Relaxed structures from a DFT study of the etch step (*O)3Si(NH2) + HF(g) + NH3(g) → (*O)2SiF(NH2) + *OH + NH3(g) (HF breaking the Si-O back bond, with NH3 as the proton's relay) on α-cristobalite SiO2(101) with 4.9 NH2 per nm²

They can include metastable forms, forms that only their symmetry keeps from distorting, and reference structures, such as a clean host or a free molecule. Many lattices were held, and may come from another functional. Learned potentials proposed many of the starting structures, and made any amorphous part.

A slab (1 F, 28 H, 9 N, 56 O and 32 Si atoms), relaxed in r2SCAN+rVV10 with the first 40 atoms held:
126
Lattice="12.8567 0 0 -2.0524 12.6918 0 0 0 25" pbc="T T F"
H 7.08 2.814 6
H 3.353 5.987 6
H -0.375 9.16 6
H 8.755 12.333 6
H 1.73 0.184 6.474
H 10.859 3.357 6.474
H 7.132 6.53 6.474
H 3.405 9.703 6.474
O 5.86 1.102 7.332
O 2.133 4.275 7.332
O 11.262 7.448 7.332
O 7.535 10.621 7.332
Si 6.589 2.542 7.355
Si 2.862 5.715 7.355
Si -0.866 8.888 7.355
Si 8.264 12.061 7.355
Si 2.254 0.295 7.843
O 9.267 0.518 7.774
Si 11.383 3.467 7.843
O 5.539 3.691 7.774
Si 7.656 6.64 7.843
O 1.812 6.864 7.774
Si 3.929 9.813 7.843
O 10.941 10.037 7.774
O 0 2.816 7.898
O 9.129 5.989 7.898
O 5.402 9.162 7.898
O 1.675 12.335 7.898
Si 5.232 0.017 8.345
O 2.383 1.84 8.29
Si 1.505 3.19 8.345
O 11.512 5.013 8.29
Si 10.634 6.363 8.345
O 7.785 8.186 8.29
Si 6.907 9.536 8.345
O 4.058 11.358 8.29
O 7.806 2.577 8.414
O 4.078 5.75 8.414
O 0.351 8.923 8.414
O 9.481 12.096 8.414
Si 9.103 1.721 8.844
Si 5.377 4.894 8.848
Si 1.649 8.068 8.845
O 10.41 2.672 8.868
O 6.682 5.846 8.868
O 2.957 9.017 8.866
Si 10.778 11.238 8.852
O -0.774 12.192 8.867
O 5.276 0.641 9.837
O 1.532 3.807 9.837
O 10.682 6.992 9.833
O 6.96 10.152 9.832
O 8.88 1.146 10.335
O 5.17 4.323 10.346
O 1.436 7.488 10.334
O 10.556 10.675 10.35
Si 4.673 0.358 11.309
O 0.195 2.106 11.335
Si 0.965 3.531 11.318
O 9.324 5.27 11.253
Si 10.072 6.706 11.298
O 5.586 8.467 11.317
Si 6.37 9.882 11.303
O 1.866 11.622 11.272
O 3.653 1.547 11.698
O -0.072 4.703 11.72
O 9.025 7.875 11.677
O 5.36 11.083 11.664
Si 9.475 1.294 11.827
Si 5.745 4.47 11.847
Si 2.021 7.652 11.832
O 10.941 0.626 11.909
O 3.487 6.979 11.927
O -0.225 10.175 11.907
Si -1.706 10.796 11.85
O 7.23 3.847 11.966
O 9.615 2.841 12.288
O 5.844 6.01 12.335
O 2.173 9.2 12.273
O -1.609 12.337 12.348
O 5.865 0.376 12.415
Si 12.448 1.022 12.377
O 2.168 3.577 12.394
Si 8.759 4.219 12.359
O 11.254 6.727 12.409
Si 4.992 7.391 12.376
O 7.562 9.905 12.393
Si 1.285 10.555 12.364
O 8.463 0.533 12.841
Si 3.451 2.69 12.843
Si -0.275 5.889 12.803
O 1.009 6.876 12.825
Si 8.863 9.029 12.813
Si 5.128 12.206 12.805
O 4.796 3.623 12.854
O 10.182 9.968 12.851
N 12.57 1.687 13.947
N 5.153 8.064 13.938
N 8.88 4.802 13.959
N 1.32 11.132 13.957
H 12.139 2.596 14.088
H 6.233 2.819 14.147
H 8.579 5.762 14.114
H 4.791 9.009 14.056
H 0.877 12.023 14.145
H 9.818 4.706 14.34
N -0.544 5.178 14.344
N 8.609 8.34 14.349
N 4.877 11.477 14.32
H 7.565 1.902 14.365
N 3.15 2.131 14.401
H 2.202 11.098 14.452
H 2.186 1.923 14.626
H 7.639 8.248 14.631
H 12.339 1.082 14.724
H 0.26 4.683 14.717
H 4.84 7.493 14.714
H 5.696 11.107 14.785
H 3.812 1.583 14.944
N 6.784 2.335 14.856
H 4.306 12.006 14.983
H -0.869 5.82 15.058
H 9.195 8.62 15.12
H 5.994 1.416 15.425
H 7.177 3.05 15.46
F 5.309 0.64 15.784

A slab (1 F, 25 H, 8 N, 56 O and 32 Si atoms), relaxed in r2SCAN+rVV10 with the first 40 atoms held:
122
Lattice="12.8567 0 0 -2.0524 12.6918 0 0 0 25" pbc="T T F"
H 7.08 2.814 6
H 3.353 5.987 6
H -0.375 9.16 6
H 8.755 12.333 6
H 1.73 0.184 6.474
H 10.859 3.357 6.474
H 7.132 6.53 6.474
H 3.405 9.703 6.474
O 5.86 1.102 7.332
O 2.133 4.275 7.332
O 11.262 7.448 7.332
O 7.535 10.621 7.332
Si 6.589 2.542 7.355
Si 2.862 5.715 7.355
Si -0.866 8.888 7.355
Si 8.264 12.061 7.355
Si 2.254 0.295 7.843
O 9.267 0.518 7.774
Si 11.383 3.467 7.843
O 5.539 3.691 7.774
Si 7.656 6.64 7.843
O 1.812 6.864 7.774
Si 3.929 9.813 7.843
O 10.941 10.037 7.774
O 0 2.816 7.898
O 9.129 5.989 7.898
O 5.402 9.162 7.898
O 1.675 12.335 7.898
Si 5.232 0.017 8.345
O 2.383 1.84 8.29
Si 1.505 3.19 8.345
O 11.512 5.013 8.29
Si 10.634 6.363 8.345
O 7.785 8.186 8.29
Si 6.907 9.536 8.345
O 4.058 11.358 8.29
O 7.806 2.577 8.414
O 4.078 5.75 8.414
O 0.351 8.923 8.414
O 9.481 12.096 8.414
Si 1.649 8.068 8.849
Si 9.102 1.718 8.853
O 10.408 2.672 8.865
Si 5.378 4.893 8.85
O 6.683 5.844 8.866
O 2.956 9.017 8.868
Si 10.78 11.239 8.852
O -0.77 12.192 8.868
O 5.264 0.661 9.823
O 1.531 3.824 9.826
O 10.675 7.001 9.823
O 6.929 10.166 9.827
O 5.173 4.32 10.349
O 8.896 1.154 10.353
O 1.431 7.516 10.353
O 10.589 10.677 10.356
Si 4.629 0.493 11.285
O 0.087 2.205 11.321
Si 0.89 3.61 11.285
O 9.207 5.433 11.338
Si 10.051 6.814 11.293
O 5.734 8.333 11.292
Si 6.328 9.851 11.288
O 1.935 11.712 11.425
O 3.485 1.617 11.524
O -0.118 4.83 11.6
O 9.07 8.051 11.609
O 5.144 10.893 11.61
Si 9.454 1.391 11.85
Si 5.718 4.42 11.868
O 3.495 7.036 11.927
Si 2.014 7.672 11.853
Si -1.709 10.881 11.862
O 10.891 0.684 12.035
O 7.205 3.795 11.983
O -0.222 10.265 11.995
O 9.632 2.963 12.199
O 2.117 9.216 12.334
O -1.622 12.439 12.285
O 5.771 0.79 12.388
Si 12.419 1.112 12.395
O 2.07 3.626 12.394
Si 8.713 4.288 12.368
O 5.809 5.943 12.402
O 11.248 6.813 12.382
Si 5.028 7.356 12.365
O 7.514 9.985 12.388
Si 1.305 10.615 12.43
H 4.952 11.032 12.566
Si 3.359 2.7 12.737
O 4.701 3.604 12.825
Si -0.301 5.936 12.776
Si 8.842 9.145 12.788
O 8.423 0.731 12.912
O 1.023 6.873 12.862
O 10.151 10.104 12.881
Si 6.926 0.626 13.475
N 8.906 4.902 13.949
N 5.183 8.054 13.928
N -0.199 1.773 13.952
H 4.786 8.983 14.03
N 1.5 11.247 14.013
H -0.365 2.772 14.069
H 8.714 5.893 14.085
H 1.274 12.237 14.122
N 3.143 1.896 14.23
N 4.651 11.785 14.201
N -0.556 5.172 14.28
N 8.592 8.378 14.292
H 3.681 11.539 14.411
H 2.17 1.808 14.514
F 6.763 1.811 14.531
H 11.324 5.065 14.54
H 7.623 8.297 14.579
H 12.272 1.269 14.739
H 8.501 4.366 14.705
H 4.857 7.479 14.695
H 1.087 10.723 14.774
H 5.284 11.489 14.93
H 3.727 2.186 15.002
H 0.009 5.446 15.069
H 9.199 8.591 15.068

A slab (1 F, 25 H, 8 N, 56 O and 32 Si atoms), relaxed in r2SCAN+rVV10 with the first 40 atoms held:
122
Lattice="12.8567 0 0 -2.0524 12.6918 0 0 0 25" pbc="T T F"
H 7.08 2.814 6
H 3.353 5.987 6
H -0.375 9.16 6
H 8.755 12.333 6
H 1.73 0.184 6.474
H 10.859 3.357 6.474
H 7.132 6.53 6.474
H 3.405 9.703 6.474
O 5.86 1.102 7.332
O 2.133 4.275 7.332
O 11.262 7.448 7.332
O 7.535 10.621 7.332
Si 6.589 2.542 7.355
Si 2.862 5.715 7.355
Si -0.866 8.888 7.355
Si 8.264 12.061 7.355
Si 2.254 0.295 7.843
O 9.267 0.518 7.774
Si 11.383 3.467 7.843
O 5.539 3.691 7.774
Si 7.656 6.64 7.843
O 1.812 6.864 7.774
Si 3.929 9.813 7.843
O 10.941 10.037 7.774
O 0 2.816 7.898
O 9.129 5.989 7.898
O 5.402 9.162 7.898
O 1.675 12.335 7.898
Si 5.232 0.017 8.345
O 2.383 1.84 8.29
Si 1.505 3.19 8.345
O 11.512 5.013 8.29
Si 10.634 6.363 8.345
O 7.785 8.186 8.29
Si 6.907 9.536 8.345
O 4.058 11.358 8.29
O 7.806 2.577 8.414
O 4.078 5.75 8.414
O 0.351 8.923 8.414
O 9.481 12.096 8.414
Si 5.376 4.895 8.849
Si 9.102 1.718 8.853
O 10.408 2.669 8.87
O 6.682 5.846 8.866
Si 1.649 8.066 8.852
O 2.955 9.02 8.865
Si 10.779 11.239 8.852
O -0.771 12.191 8.865
O 5.295 0.628 9.841
O 1.524 3.834 9.822
O 10.657 7.013 9.819
O 6.993 10.155 9.822
O 8.868 1.128 10.349
O 5.159 4.331 10.346
O 1.439 7.512 10.355
O 10.576 10.685 10.355
H 5.369 11.921 10.876
Si 4.627 0.514 11.306
O 0.066 2.244 11.322
Si 0.876 3.645 11.283
O 9.181 5.461 11.337
Si 10.016 6.846 11.286
Si 6.3 9.968 11.267
O 5.529 8.548 11.353
O 5.198 11.146 11.425
O 1.84 11.774 11.42
O 3.556 1.711 11.513
O -0.124 4.876 11.584
O 9.03 8.088 11.587
Si 9.425 1.396 11.856
Si 5.697 4.514 11.861
Si 1.977 7.706 11.869
Si -1.744 10.904 11.867
O 10.877 0.716 12.017
O 7.169 3.866 11.997
O 3.446 7.056 12.016
O -0.266 10.275 12.02
O 9.576 2.974 12.174
O 5.811 6.068 12.299
O 2.086 9.263 12.295
O -1.645 12.468 12.27
O 5.779 0.719 12.414
Si 12.402 1.143 12.39
O 2.053 3.656 12.392
Si 8.687 4.317 12.369
O 11.206 6.842 12.38
Si 4.973 7.451 12.403
O 7.462 10.029 12.39
Si 1.262 10.651 12.431
Si 3.372 2.776 12.738
O 4.672 3.739 12.845
Si -0.34 5.969 12.77
Si 8.792 9.178 12.774
O 8.412 0.692 12.894
O 0.962 6.934 12.872
O 10.093 10.147 12.876
Si 6.929 0.582 13.525
N -0.222 1.799 13.948
N 8.918 4.914 13.952
N 5.2 8.102 13.968
N 1.475 11.266 14.011
H -0.382 2.798 14.07
H 8.746 5.907 14.099
H 4.993 9.09 14.08
H 1.276 12.258 14.139
N 3.161 1.953 14.219
N -0.594 5.182 14.262
N 8.555 8.385 14.266
H 3.68 11.516 14.432
N 4.637 11.869 14.438
H 2.195 1.868 14.52
F 6.824 1.88 14.464
H 11.284 5.064 14.512
H 7.58 8.269 14.528
H 12.261 1.29 14.737
H 8.51 4.376 14.706
H 4.829 7.585 14.754
H 1.093 10.736 14.783
H 3.772 2.195 14.985
H -0.042 5.461 15.059
H 9.116 8.666 15.057
H 5.048 11.802 15.357

A slab (1 F, 25 H, 8 N, 56 O and 32 Si atoms), relaxed in r2SCAN+rVV10 with the first 40 atoms held:
122
Lattice="12.8567 0 0 -2.0524 12.6918 0 0 0 25" pbc="T T F"
H 7.08 2.814 6
H 3.353 5.987 6
H -0.375 9.16 6
H 8.755 12.333 6
H 1.73 0.184 6.474
H 10.859 3.357 6.474
H 7.132 6.53 6.474
H 3.405 9.703 6.474
O 5.86 1.102 7.332
O 2.133 4.275 7.332
O 11.262 7.448 7.332
O 7.535 10.621 7.332
Si 6.589 2.542 7.355
Si 2.862 5.715 7.355
Si -0.866 8.888 7.355
Si 8.264 12.061 7.355
Si 2.254 0.295 7.843
O 9.267 0.518 7.774
Si 11.383 3.467 7.843
O 5.539 3.691 7.774
Si 7.656 6.64 7.843
O 1.812 6.864 7.774
Si 3.929 9.813 7.843
O 10.941 10.037 7.774
O 0 2.816 7.898
O 9.129 5.989 7.898
O 5.402 9.162 7.898
O 1.675 12.335 7.898
Si 5.232 0.017 8.345
O 2.383 1.84 8.29
Si 1.505 3.19 8.345
O 11.512 5.013 8.29
Si 10.634 6.363 8.345
O 7.785 8.186 8.29
Si 6.907 9.536 8.345
O 4.058 11.358 8.29
O 7.806 2.577 8.414
O 4.078 5.75 8.414
O 0.351 8.923 8.414
O 9.481 12.096 8.414
Si 5.377 4.894 8.847
Si 9.101 1.718 8.852
O 10.408 2.669 8.869
O 6.68 5.848 8.866
Si 1.648 8.067 8.851
O 2.956 9.018 8.866
Si 10.78 11.239 8.853
O -0.771 12.192 8.865
O 5.294 0.631 9.839
O 1.526 3.836 9.821
O 10.658 7.018 9.817
O 6.988 10.14 9.831
O 5.164 4.319 10.339
O 8.87 1.129 10.35
O 1.429 7.517 10.353
O 10.585 10.685 10.358
H 5.395 11.942 10.91
Si 4.633 0.529 11.309
O 0.064 2.253 11.322
Si 0.878 3.651 11.283
O 9.16 5.488 11.332
Si 10.015 6.86 11.284
Si 6.304 9.967 11.281
O 5.51 8.564 11.397
O 1.861 11.781 11.438
O 3.549 1.717 11.506
O 5.223 11.163 11.454
O -0.119 4.885 11.579
O 9.039 8.111 11.585
Si 9.437 1.424 11.851
Si 5.706 4.501 11.851
Si 1.975 7.708 11.864
Si -1.73 10.913 11.868
O 10.878 0.725 12.018
O 7.179 3.855 11.992
O 3.443 7.048 11.99
O -0.25 10.288 12.025
O 9.605 3.006 12.136
O 5.829 6.061 12.271
O 2.099 9.263 12.297
O -1.64 12.478 12.263
O 5.786 0.769 12.405
Si 12.405 1.151 12.391
O 2.053 3.661 12.395
Si 8.692 4.329 12.357
O 11.203 6.844 12.38
Si 4.967 7.422 12.403
O 7.465 10.036 12.407
Si 1.28 10.656 12.444
Si 3.373 2.779 12.735
O 4.673 3.745 12.838
Si -0.339 5.973 12.769
Si 8.805 9.19 12.782
O 8.417 0.768 12.911
O 0.961 6.942 12.871
O 10.105 10.159 12.879
Si 6.932 0.627 13.529
N -0.219 1.803 13.949
N 8.919 4.913 13.944
N 5.171 7.986 14.01
N 1.5 11.258 14.025
H -0.376 2.802 14.073
H 8.743 5.904 14.1
N 3.174 1.956 14.216
H 4.685 8.843 14.246
H 1.315 12.251 14.16
N -0.592 5.186 14.26
N 8.567 8.398 14.272
H 5.492 11.239 14.314
H 2.212 1.864 14.528
F 6.717 1.906 14.465
H 11.288 5.066 14.515
H 3.851 11.487 14.5
N 4.768 11.926 14.48
H 7.596 8.305 14.557
H 12.267 1.294 14.74
H 8.525 4.366 14.698
H 4.999 7.306 14.74
H 1.126 10.729 14.801
H 3.798 2.186 14.976
H -0.031 5.451 15.055
H 9.157 8.638 15.054

A slab (1 F, 25 H, 8 N, 56 O and 32 Si atoms), relaxed in r2SCAN+rVV10 with the first 40 atoms held:
122
Lattice="12.8567 0 0 -2.0524 12.6918 0 0 0 25" pbc="T T F"
H 7.08 2.814 6
H 3.353 5.987 6
H -0.375 9.16 6
H 8.755 12.333 6
H 1.73 0.184 6.474
H 10.859 3.357 6.474
H 7.132 6.53 6.474
H 3.405 9.703 6.474
O 5.86 1.102 7.332
O 2.133 4.275 7.332
O 11.262 7.448 7.332
O 7.535 10.621 7.332
Si 6.589 2.542 7.355
Si 2.862 5.715 7.355
Si -0.866 8.888 7.355
Si 8.264 12.061 7.355
Si 2.254 0.295 7.843
O 9.267 0.518 7.774
Si 11.383 3.467 7.843
O 5.539 3.691 7.774
Si 7.656 6.64 7.843
O 1.812 6.864 7.774
Si 3.929 9.813 7.843
O 10.941 10.037 7.774
O 0 2.816 7.898
O 9.129 5.989 7.898
O 5.402 9.162 7.898
O 1.675 12.335 7.898
Si 5.232 0.017 8.345
O 2.383 1.84 8.29
Si 1.505 3.19 8.345
O 11.512 5.013 8.29
Si 10.634 6.363 8.345
O 7.785 8.186 8.29
Si 6.907 9.536 8.345
O 4.058 11.358 8.29
O 7.806 2.577 8.414
O 4.078 5.75 8.414
O 0.351 8.923 8.414
O 9.481 12.096 8.414
Si 5.377 4.895 8.847
Si 9.102 1.718 8.852
O 10.408 2.67 8.869
O 6.682 5.847 8.867
Si 1.649 8.067 8.852
O 2.956 9.019 8.865
Si 10.777 11.238 8.853
O -0.771 12.189 8.865
O 5.304 0.622 9.843
O 1.53 3.826 9.825
O 10.666 7.016 9.817
O 6.982 10.155 9.825
O 5.17 4.326 10.344
O 8.87 1.137 10.35
O 1.437 7.513 10.354
O 10.554 10.686 10.353
H 5.359 11.921 10.922
Si 4.631 0.498 11.306
O 0.073 2.238 11.332
Si 0.887 3.636 11.289
O 9.157 5.48 11.314
Si 10.019 6.851 11.28
Si 6.311 9.965 11.28
O 5.535 8.548 11.37
O 1.821 11.772 11.402
O 3.589 1.72 11.513
O 5.221 11.147 11.482
O -0.11 4.869 11.589
O 9.041 8.095 11.584
Si 9.43 1.422 11.853
Si 5.703 4.513 11.857
Si 1.974 7.715 11.868
Si -1.743 10.896 11.858
O 10.872 0.725 12.026
O 7.176 3.865 12.029
O 3.445 7.061 12.008
O -0.268 10.257 11.966
O 9.602 3.004 12.151
O 5.808 6.064 12.299
O 2.083 9.268 12.298
O -1.65 12.459 12.266
O 5.788 0.667 12.416
Si 12.404 1.136 12.397
O 2.068 3.648 12.399
Si 8.703 4.335 12.358
O 11.201 6.82 12.381
Si 4.97 7.447 12.408
O 7.478 10.027 12.396
Si 1.245 10.653 12.425
Si 3.38 2.765 12.75
Si -0.333 5.964 12.772
Si 8.806 9.174 12.78
O 8.392 0.778 12.902
O 4.701 3.719 12.854
O 0.961 6.937 12.869
O 10.107 10.139 12.883
Si 6.919 0.617 13.549
N 8.95 4.946 13.933
N -0.221 1.789 13.956
N 5.195 8.065 13.987
N 1.395 11.282 13.987
H -0.386 2.786 14.083
H 8.77 5.937 14.088
H 4.91 9.026 14.143
H 1.232 12.273 14.132
N 3.157 1.974 14.229
N -0.579 5.185 14.268
N 8.564 8.37 14.267
F 4.902 11.936 14.34
H 6.239 2.714 14.361
H 11.302 5.088 14.536
H 7.586 8.281 14.532
H 2.22 1.895 14.601
H 12.281 1.271 14.748
N 6.508 1.8 14.703
H 8.62 4.402 14.718
H 4.876 7.494 14.758
H 1.152 10.74 14.801
H 3.9 1.889 14.906
H -0.002 5.445 15.054
H 9.128 8.65 15.056
H 7.025 1.862 15.567

A slab (1 F, 25 H, 8 N, 56 O and 32 Si atoms), relaxed in r2SCAN+rVV10 with the first 40 atoms held:
122
Lattice="12.8567 0 0 -2.0524 12.6918 0 0 0 25" pbc="T T F"
H 7.08 2.814 6
H 3.353 5.987 6
H -0.375 9.16 6
H 8.755 12.333 6
H 1.73 0.184 6.474
H 10.859 3.357 6.474
H 7.132 6.53 6.474
H 3.405 9.703 6.474
O 5.86 1.102 7.332
O 2.133 4.275 7.332
O 11.262 7.448 7.332
O 7.535 10.621 7.332
Si 6.589 2.542 7.355
Si 2.862 5.715 7.355
Si -0.866 8.888 7.355
Si 8.264 12.061 7.355
Si 2.254 0.295 7.843
O 9.267 0.518 7.774
Si 11.383 3.467 7.843
O 5.539 3.691 7.774
Si 7.656 6.64 7.843
O 1.812 6.864 7.774
Si 3.929 9.813 7.843
O 10.941 10.037 7.774
O 0 2.816 7.898
O 9.129 5.989 7.898
O 5.402 9.162 7.898
O 1.675 12.335 7.898
Si 5.232 0.017 8.345
O 2.383 1.84 8.29
Si 1.505 3.19 8.345
O 11.512 5.013 8.29
Si 10.634 6.363 8.345
O 7.785 8.186 8.29
Si 6.907 9.536 8.345
O 4.058 11.358 8.29
O 7.806 2.577 8.414
O 4.078 5.75 8.414
O 0.351 8.923 8.414
O 9.481 12.096 8.414
Si 9.104 1.719 8.848
Si 5.376 4.895 8.848
O 10.408 2.671 8.869
O 6.682 5.845 8.867
Si 1.648 8.067 8.853
O 2.955 9.018 8.865
Si 10.778 11.238 8.853
O -0.771 12.191 8.865
O 5.3 0.622 9.845
O 1.529 3.839 9.818
O 10.664 7.01 9.819
O 6.979 10.155 9.826
O 8.883 1.129 10.343
O 5.16 4.327 10.348
O 1.437 7.512 10.355
O 10.563 10.683 10.352
H 5.366 11.919 11.034
Si 4.652 0.493 11.32
O 0.105 2.229 11.327
Si 0.895 3.64 11.283
O 9.171 5.467 11.33
Si 10.025 6.842 11.286
Si 6.317 9.945 11.282
O 5.563 8.515 11.361
O 1.861 11.76 11.433
O 3.584 1.695 11.532
O 5.198 11.095 11.507
O -0.118 4.855 11.596
O 9.047 8.086 11.59
Si 9.452 1.409 11.842
Si 5.711 4.5 11.856
Si 1.983 7.701 11.868
Si -1.725 10.888 11.856
O 10.898 0.721 12.011
O 7.182 3.848 12
O 3.455 7.047 11.993
O -0.248 10.251 11.959
O 9.609 2.988 12.15
O 5.814 6.044 12.318
O 2.092 9.25 12.312
O -1.626 12.45 12.266
O 5.819 0.692 12.417
Si 12.428 1.127 12.389
O 2.091 3.669 12.373
Si 8.704 4.316 12.363
O 11.214 6.823 12.381
Si 4.978 7.431 12.405
O 7.491 10.021 12.391
Si 1.261 10.639 12.44
Si 3.383 2.764 12.743
Si -0.329 5.956 12.775
Si 8.818 9.171 12.782
O 8.417 0.73 12.87
O 4.713 3.702 12.864
O 0.975 6.916 12.869
O 10.125 10.13 12.879
Si 6.955 0.699 13.554
N -0.193 1.778 13.95
N 8.929 4.901 13.948
N 5.189 8.062 13.981
N 1.39 11.257 14.009
H -0.376 2.773 14.077
H 8.741 5.887 14.115
H 4.887 9.019 14.128
N 3.128 1.965 14.225
H 1.268 12.253 14.161
H 6.155 2.776 14.327
N -0.579 5.178 14.273
N 8.574 8.38 14.274
F 4.869 12.076 14.441
H 2.152 1.864 14.492
H 11.3 5.06 14.525
N 6.731 2.001 14.625
H 7.6 8.301 14.553
H 12.299 1.258 14.736
H 8.558 4.332 14.699
H 4.872 7.492 14.754
H 1.114 10.717 14.814
H 3.72 2.161 15.017
H -0.027 5.469 15.066
H 9.157 8.638 15.056
H 6.634 1.812 15.61

A slab (1 F, 25 H, 8 N, 56 O and 32 Si atoms), relaxed in r2SCAN+rVV10 with the first 40 atoms held:
122
Lattice="12.8567 0 0 -2.0524 12.6918 0 0 0 25" pbc="T T F"
H 7.08 2.814 6
H 3.353 5.987 6
H -0.375 9.16 6
H 8.755 12.333 6
H 1.73 0.184 6.474
H 10.859 3.357 6.474
H 7.132 6.53 6.474
H 3.405 9.703 6.474
O 5.86 1.102 7.332
O 2.133 4.275 7.332
O 11.262 7.448 7.332
O 7.535 10.621 7.332
Si 6.589 2.542 7.355
Si 2.862 5.715 7.355
Si -0.866 8.888 7.355
Si 8.264 12.061 7.355
Si 2.254 0.295 7.843
O 9.267 0.518 7.774
Si 11.383 3.467 7.843
O 5.539 3.691 7.774
Si 7.656 6.64 7.843
O 1.812 6.864 7.774
Si 3.929 9.813 7.843
O 10.941 10.037 7.774
O 0 2.816 7.898
O 9.129 5.989 7.898
O 5.402 9.162 7.898
O 1.675 12.335 7.898
Si 5.232 0.017 8.345
O 2.383 1.84 8.29
Si 1.505 3.19 8.345
O 11.512 5.013 8.29
Si 10.634 6.363 8.345
O 7.785 8.186 8.29
Si 6.907 9.536 8.345
O 4.058 11.358 8.29
O 7.806 2.577 8.414
O 4.078 5.75 8.414
O 0.351 8.923 8.414
O 9.481 12.096 8.414
Si 5.377 4.895 8.846
Si 9.102 1.718 8.852
O 10.408 2.669 8.869
O 6.681 5.847 8.867
Si 1.649 8.067 8.851
O 2.956 9.019 8.865
Si 10.779 11.239 8.854
O -0.772 12.192 8.865
O 5.287 0.635 9.839
O 1.526 3.826 9.824
O 10.665 7.014 9.817
O 6.98 10.153 9.827
O 5.169 4.318 10.339
O 1.442 7.502 10.348
O 8.87 1.136 10.351
O 10.572 10.69 10.358
H 5.311 11.869 10.911
Si 4.606 0.472 11.298
O 0.067 2.245 11.341
Si 0.886 3.641 11.29
O 9.171 5.468 11.319
Si 10.024 6.845 11.283
Si 6.312 9.939 11.279
O 1.826 11.727 11.345
O 5.556 8.511 11.357
O 5.207 11.106 11.492
O 3.554 1.672 11.561
O -0.107 4.877 11.589
O 9.041 8.087 11.587
Si 9.425 1.41 11.857
Si 5.71 4.488 11.851
Si 1.993 7.699 11.858
Si -1.745 10.906 11.871
O 10.868 0.716 12.032
O 7.186 3.846 12.009
O 3.457 7.033 11.998
O -0.266 10.285 12.016
O 9.602 2.988 12.17
O 5.816 6.035 12.306
O 2.129 9.261 12.255
O -1.652 12.468 12.281
O 5.773 0.625 12.404
Si 12.396 1.143 12.406
O 2.074 3.658 12.389
Si 8.705 4.325 12.36
O 11.208 6.827 12.382
Si 4.981 7.42 12.401
O 7.469 10.007 12.405
Si 1.268 10.625 12.411
Si 3.368 2.761 12.769
O 4.715 3.68 12.84
Si -0.325 5.972 12.774
Si 8.806 9.165 12.784
O 8.383 0.753 12.899
O 0.972 6.943 12.863
O 10.097 10.143 12.879
Si 6.906 0.591 13.531
N 8.937 4.94 13.934
N -0.235 1.796 13.964
N 5.199 8.052 13.975
N 1.389 11.153 14.023
H -0.376 2.797 14.089
H 8.759 5.932 14.086
H 4.969 9.029 14.113
H 0.98 12.056 14.235
N 3.118 2.101 14.299
N -0.568 5.194 14.27
N 8.577 8.363 14.273
F 4.859 11.894 14.311
H 6.159 2.655 14.372
H 11.316 5.102 14.546
H 2.3 11.089 14.46
H 2.181 1.853 14.586
H 7.605 8.269 14.555
N 6.478 1.751 14.696
H 8.607 4.398 14.72
H 12.256 1.289 14.757
H 4.839 7.511 14.751
H 3.863 1.734 14.87
H 0.018 5.449 15.052
H 9.162 8.622 15.053
H 6.988 1.822 15.563

A slab (1 F, 25 H, 8 N, 56 O and 32 Si atoms), relaxed in r2SCAN+rVV10 with the first 40 atoms held:
122
Lattice="12.8567 0 0 -2.0524 12.6918 0 0 0 25" pbc="T T F"
H 7.08 2.814 6
H 3.353 5.987 6
H -0.375 9.16 6
H 8.755 12.333 6
H 1.73 0.184 6.474
H 10.859 3.357 6.474
H 7.132 6.53 6.474
H 3.405 9.703 6.474
O 5.86 1.102 7.332
O 2.133 4.275 7.332
O 11.262 7.448 7.332
O 7.535 10.621 7.332
Si 6.589 2.542 7.355
Si 2.862 5.715 7.355
Si -0.866 8.888 7.355
Si 8.264 12.061 7.355
Si 2.254 0.294 7.843
O 9.266 0.518 7.774
Si 11.383 3.467 7.843
O 5.539 3.691 7.774
Si 7.656 6.64 7.843
O 1.812 6.864 7.774
Si 3.929 9.813 7.843
O 10.942 10.037 7.774
O 0 2.816 7.898
O 9.129 5.989 7.898
O 5.402 9.162 7.898
O 1.675 12.335 7.898
Si 5.232 0.017 8.345
O 2.383 1.84 8.29
Si 1.505 3.19 8.345
O 11.512 5.013 8.29
Si 10.634 6.363 8.345
O 7.785 8.186 8.29
Si 6.907 9.536 8.345
O 4.058 11.358 8.29
O 7.806 2.577 8.414
O 4.078 5.75 8.414
O 0.351 8.923 8.414
O 9.48 12.096 8.414
Si 5.377 4.896 8.847
Si 9.103 1.718 8.852
O 10.408 2.669 8.87
O 6.682 5.847 8.867
Si 1.648 8.067 8.852
O 2.956 9.019 8.866
Si 10.777 11.238 8.853
O -0.772 12.19 8.866
O 5.301 0.623 9.843
O 1.53 3.826 9.826
O 10.667 7.015 9.818
O 6.984 10.155 9.825
O 5.171 4.328 10.345
O 8.871 1.137 10.351
O 1.436 7.51 10.352
O 10.557 10.685 10.352
H 5.356 11.914 10.928
Si 4.632 0.497 11.308
O 0.078 2.237 11.336
Si 0.89 3.636 11.291
O 9.162 5.478 11.317
Si 10.023 6.849 11.282
Si 6.316 9.96 11.28
O 5.543 8.541 11.365
O 1.82 11.772 11.403
O 3.591 1.717 11.524
O 5.222 11.138 11.486
O -0.109 4.867 11.592
O 9.045 8.093 11.587
Si 9.434 1.419 11.853
Si 5.708 4.512 11.857
Si 1.98 7.708 11.864
Si -1.737 10.894 11.857
O 10.876 0.722 12.022
O 7.181 3.862 12.024
O 3.45 7.054 11.997
O -0.262 10.255 11.964
O 9.608 3.001 12.153
O 5.815 6.062 12.303
O 2.092 9.262 12.293
O -1.644 12.456 12.267
O 5.796 0.662 12.411
Si 12.407 1.132 12.397
O 2.072 3.652 12.398
Si 8.707 4.332 12.359
O 11.206 6.821 12.383
Si 4.973 7.443 12.405
O 7.481 10.023 12.399
Si 1.253 10.645 12.423
Si 3.382 2.769 12.756
Si -0.329 5.963 12.774
Si 8.811 9.173 12.782
O 8.397 0.776 12.904
O 4.707 3.718 12.854
O 0.969 6.933 12.868
O 10.114 10.136 12.882
Si 6.922 0.615 13.548
N 8.951 4.939 13.936
N -0.222 1.779 13.959
N 5.185 8.069 13.982
N 1.413 11.258 13.99
H -0.393 2.774 14.089
H 8.754 5.925 14.095
H 4.892 9.029 14.132
N 3.155 2.005 14.244
H 1.211 12.237 14.161
N -0.576 5.189 14.272
N 8.569 8.376 14.272
F 4.905 11.934 14.34
H 6.232 2.71 14.362
H 11.308 5.1 14.549
H 2.219 1.888 14.608
H 7.597 8.307 14.559
H 12.278 1.256 14.748
N 6.506 1.797 14.7
H 8.631 4.384 14.718
H 4.866 7.499 14.754
H 1.244 10.688 14.802
H 3.906 1.858 14.902
H 9.164 8.623 15.049
H 0.016 5.432 15.052
H 7.013 1.856 15.57
